Relaxed crystal structures

K3BN2 (P42/mnm), relaxed in r2SCAN+rVV10:
{"group": "P4_2/mnm", "cell": {"a": 5.884, "c": 6.634}, "sites": [["K", "2b", 0, 0, 0.5], ["K", "4d", 0, 0.5, 0.25], ["B", "2a", 0, 0, 0], ["N", "4f", 0.1628, 0.1628, 0]]}

Na3BN2 (P42/mnm), relaxed in r2SCAN+rVV10:
{"group": "P4_2/mnm", "cell": {"a": 5.232, "c": 5.959}, "sites": [["Na", "2b", 0, 0, 0.5], ["Na", "4d", 0, 0.5, 0.25], ["B", "2a", 0, 0, 0], ["N", "4f", 0.1824, 0.1824, 0]]}

K3BN2 (R-3m), relaxed in r2SCAN+rVV10:
{"group": "R-3m", "cell": {"a": 4.844, "c": 16.132}, "sites": [["K", "3a", 0, 0, 0], ["K", "6c", 0, 0, 0.2437], ["B", "3b", 0, 0, 0.5], ["N", "6c", 0, 0, 0.4162]]}

K3BN2 (Pnnm), relaxed in r2SCAN+rVV10:
{"group": "Pnnm", "cell": {"a": 6.201, "b": 7.599, "c": 4.686}, "sites": [["K", "2c", 0, 0.5, 0], ["K", "4g", 0.5516, 0.2699, 0], ["B", "2a", 0, 0, 0], ["N", "4g", 0.2072, 0.0541, 0]]}

Rb3BN2 (Pnnm), relaxed in r2SCAN+rVV10:
{"group": "Pnnm", "cell": {"a": 6.474, "b": 8.014, "c": 4.888}, "sites": [["Rb", "2c", 0, 0.5, 0], ["Rb", "4g", 0.5196, 0.2808, 0], ["B", "2a", 0, 0, 0], ["N", "4g", 0.2067, 0.0211, 0]]}

Cs3BN2 (Immm), relaxed in r2SCAN+rVV10:
{"group": "Immm", "cell": {"a": 5.081, "b": 6.657, "c": 8.819}, "sites": [["Cs", "2a", 0, 0, 0], ["Cs", "4j", 0.5, 0, 0.2866], ["B", "2c", 0.5, 0.5, 0], ["N", "4h", 0, 0.2027, 0.5]]}

Cs3BN2 (C2/c), relaxed in r2SCAN+rVV10:
{"group": "C2/c", "cell": {"a": 9.344, "b": 8.156, "c": 7.938, "beta": 101.34}, "sites": [["Cs", "4e", 0, 0.1694, 0.25], ["Cs", "8f", 0.2028, 0.4733, 0.988], ["B", "4e", 0, 0.7884, 0.25], ["N", "8f", 0.1122, 0.2094, 0.6658]]}

Rb3BN2 (C2/c), relaxed in r2SCAN:
{"group": "C2/c", "cell": {"a": 8.576, "b": 7.919, "c": 7.898, "beta": 105.08}, "sites": [["Rb", "4e", 0, 0.1799, 0.25], ["Rb", "8f", 0.2115, 0.4717, 0.9861], ["B", "4e", 0, 0.7809, 0.25], ["N", "8f", 0.1144, 0.2206, 0.6607]]}

Rb3BN2 (C2/c), relaxed in r2SCAN+rVV10:
{"group": "C2/c", "cell": {"a": 8.37, "b": 7.877, "c": 7.926, "beta": 105.39}, "sites": [["Rb", "4e", 0, 0.185, 0.25], ["Rb", "8f", 0.2122, 0.4702, 0.9871], ["B", "4e", 0, 0.7809, 0.25], ["N", "8f", 0.1144, 0.221, 0.6583]]}

K3BN2 (R-3c), relaxed in r2SCAN:
{"group": "R-3c", "cell": {"a": 7.699, "c": 13.381}, "sites": [["K", "18e", 0.2677, 0, 0.25], ["B", "6b", 0, 0, 0], ["N", "12c", 0, 0, 0.101]]}

Rb3BN2 (R-3c), relaxed in r2SCAN:
{"group": "R-3c", "cell": {"a": 8.096, "c": 13.942}, "sites": [["Rb", "18e", 0.2699, 0, 0.25], ["B", "6b", 0, 0, 0], ["N", "12c", 0, 0, 0.097]]}
